Relaxed structures from a DFT study of these cases:
- a 2-atom Au cluster on bare TiN(111), ending in Ti
- a single Au adatom on bare TiN(111), ending in Ti
- a 3-atom Au cluster on bare TiN(111), ending in Ti
- a 4-atom Au cluster on bare TiN(111), ending in Ti
- a 5-atom Au cluster on bare TiN(111), ending in Ti
- a 6-atom Au cluster on bare TiN(111), ending in Ti

They can include metastable forms and reference structures, such as a clean host or a free molecule. Learned potentials proposed many of the starting structures, and made any amorphous part.

A slab (Au6N36O12Ti48, net moment 5 μB), relaxed in r2SCAN+rVV10 with the first 48 atoms held:
102
Lattice="10.3475 0 0 -5.1737 8.9612 0 0 0 26.7" pbc="T T F"
O 1.725 0 2
O 6.898 0 2
O -0.862 1.494 2
O 4.311 1.494 2
O 1.725 2.987 2
O 6.898 2.987 2
O -0.862 4.481 2
O 4.311 4.481 2
O -3.449 5.974 2
O 1.725 5.974 2
O -0.862 7.468 2
O 4.311 7.468 2
Ti 3.449 0 2.95
Ti 8.623 0 2.95
Ti 0.862 1.494 2.95
Ti 6.036 1.494 2.95
Ti -1.725 2.987 2.95
Ti 3.449 2.987 2.95
Ti 0.862 4.481 2.95
Ti 6.036 4.481 2.95
Ti -1.725 5.974 2.95
Ti 3.449 5.974 2.95
Ti -4.312 7.468 2.95
Ti 0.862 7.468 2.95
N 0 0 4.17
N 5.174 0 4.17
N 2.587 1.494 4.17
N 7.761 1.494 4.17
N 0 2.987 4.17
N 5.174 2.987 4.17
N -2.587 4.481 4.17
N 2.587 4.481 4.17
N 0 5.974 4.17
N 5.174 5.974 4.17
N -2.587 7.468 4.17
N 2.587 7.468 4.17
Ti 1.725 0 5.389
Ti 6.898 0 5.389
Ti -0.862 1.494 5.389
Ti 4.311 1.494 5.389
Ti 1.725 2.987 5.389
Ti 6.898 2.987 5.389
Ti -0.862 4.481 5.389
Ti 4.311 4.481 5.389
Ti -3.449 5.974 5.389
Ti 1.725 5.974 5.389
Ti -0.862 7.468 5.389
Ti 4.311 7.468 5.389
N 3.445 0 6.624
N 0.861 1.494 6.628
N 6.038 1.498 6.624
N -1.721 2.992 6.628
N 3.45 2.988 6.625
N 0.862 4.477 6.628
N 6.036 4.482 6.627
N -1.725 5.974 6.626
N 3.452 5.973 6.627
N 0.864 7.465 6.625
N 6.031 7.467 6.627
N 3.45 8.96 6.627
Ti 5.17 0.006 7.84
Ti -0.001 0.004 7.864
Ti 2.589 1.497 7.863
Ti 7.774 1.499 7.853
Ti 0.003 2.986 7.885
Ti 5.173 2.987 7.869
Ti -2.585 4.481 7.863
Ti 2.587 4.484 7.862
Ti -0.003 5.966 7.855
Ti 5.172 5.972 7.873
Ti -2.598 7.462 7.86
Ti 2.591 7.461 7.865
N -0.862 7.452 9.045
N 1.739 8.949 9.044
N 4.309 1.498 9.095
N 9.468 1.505 9.1
N 1.712 2.992 9.104
N 6.888 2.99 9.079
N -0.86 4.472 9.098
N 4.316 4.492 9.089
N -3.448 5.992 9.084
N 1.733 5.983 9.073
N 4.313 7.46 9.087
N -3.443 8.947 9.074
Ti 0.867 1.46 10.205
Ti 6.059 1.479 10.169
Ti 3.442 3.01 10.201
Ti 8.595 3.001 10.221
Ti 0.873 4.514 10.216
Ti 6.043 4.492 10.213
Ti -1.722 5.973 10.224
Ti 3.444 5.969 10.231
Ti 0.861 7.461 10.206
Ti 6.023 7.474 10.225
Ti -1.729 8.939 10.175
Ti 3.45 8.957 10.219
Au 5.257 2.882 12.232
Au 0.038 2.966 12.212
Au 6.878 0.091 12.253
Au 2.606 1.39 12.262
Au -0.928 7.526 12.253
Au 4.741 0.742 13.922

A slab (Au6N36O12Ti48, net moment 3.5 μB), relaxed in RPBE with the first 48 atoms held:
102
Lattice="10.3475 0 0 -5.1737 8.9612 0 0 0 26.7" pbc="T T F"
O 1.725 0 2
O 6.898 0 2
O -0.862 1.494 2
O 4.311 1.494 2
O 1.725 2.987 2
O 6.898 2.987 2
O -0.862 4.481 2
O 4.311 4.481 2
O -3.449 5.974 2
O 1.725 5.974 2
O -0.862 7.468 2
O 4.311 7.468 2
Ti 3.449 0 2.95
Ti 8.623 0 2.95
Ti 0.862 1.494 2.95
Ti 6.036 1.494 2.95
Ti -1.725 2.987 2.95
Ti 3.449 2.987 2.95
Ti 0.862 4.481 2.95
Ti 6.036 4.481 2.95
Ti -1.725 5.974 2.95
Ti 3.449 5.974 2.95
Ti -4.312 7.468 2.95
Ti 0.862 7.468 2.95
N 0 0 4.17
N 5.174 0 4.17
N 2.587 1.494 4.17
N 7.761 1.494 4.17
N 0 2.987 4.17
N 5.174 2.987 4.17
N -2.587 4.481 4.17
N 2.587 4.481 4.17
N 0 5.974 4.17
N 5.174 5.974 4.17
N -2.587 7.468 4.17
N 2.587 7.468 4.17
Ti 1.725 0 5.389
Ti 6.898 0 5.389
Ti -0.862 1.494 5.389
Ti 4.311 1.494 5.389
Ti 1.725 2.987 5.389
Ti 6.898 2.987 5.389
Ti -0.862 4.481 5.389
Ti 4.311 4.481 5.389
Ti -3.449 5.974 5.389
Ti 1.725 5.974 5.389
Ti -0.862 7.468 5.389
Ti 4.311 7.468 5.389
N 3.445 0.001 6.659
N 0.862 1.494 6.662
N 6.037 1.498 6.659
N -1.722 2.992 6.661
N 3.449 2.988 6.66
N 0.864 4.477 6.66
N 6.035 4.481 6.66
N -1.724 5.974 6.66
N 3.451 5.971 6.661
N 0.864 7.466 6.66
N 6.03 7.469 6.66
N 3.449 8.96 6.66
Ti 0 0.006 7.921
Ti 5.171 0.006 7.9
Ti 2.588 1.497 7.92
Ti 7.77 1.501 7.909
Ti 0.003 2.985 7.932
Ti 5.171 2.986 7.92
Ti -2.587 4.482 7.917
Ti 2.586 4.482 7.924
Ti 0.001 5.964 7.912
Ti 5.173 5.973 7.925
Ti -2.597 7.464 7.91
Ti 2.592 7.461 7.914
N -0.861 7.454 9.127
N 1.736 8.951 9.129
N 4.311 1.495 9.173
N 9.47 1.503 9.179
N 1.716 2.993 9.183
N 6.89 2.989 9.158
N -0.859 4.475 9.174
N 4.313 4.49 9.17
N -3.45 5.992 9.164
N 1.733 5.981 9.16
N 4.315 7.46 9.165
N -3.448 8.951 9.158
Ti 0.869 1.482 10.312
Ti 6.056 1.487 10.278
Ti 3.452 2.995 10.309
Ti 8.608 3.001 10.305
Ti 0.869 4.502 10.312
Ti 6.037 4.488 10.3
Ti -1.725 5.977 10.308
Ti 3.448 5.97 10.316
Ti 0.862 7.463 10.303
Ti 6.024 7.471 10.309
Ti -1.733 8.941 10.273
Ti 3.447 8.953 10.304
Au 6.918 0.077 12.42
Au 2.601 1.334 12.445
Au 5.282 2.922 12.415
Au -0.014 3.003 12.403
Au -0.956 7.498 12.419
Au 4.774 0.738 14.218
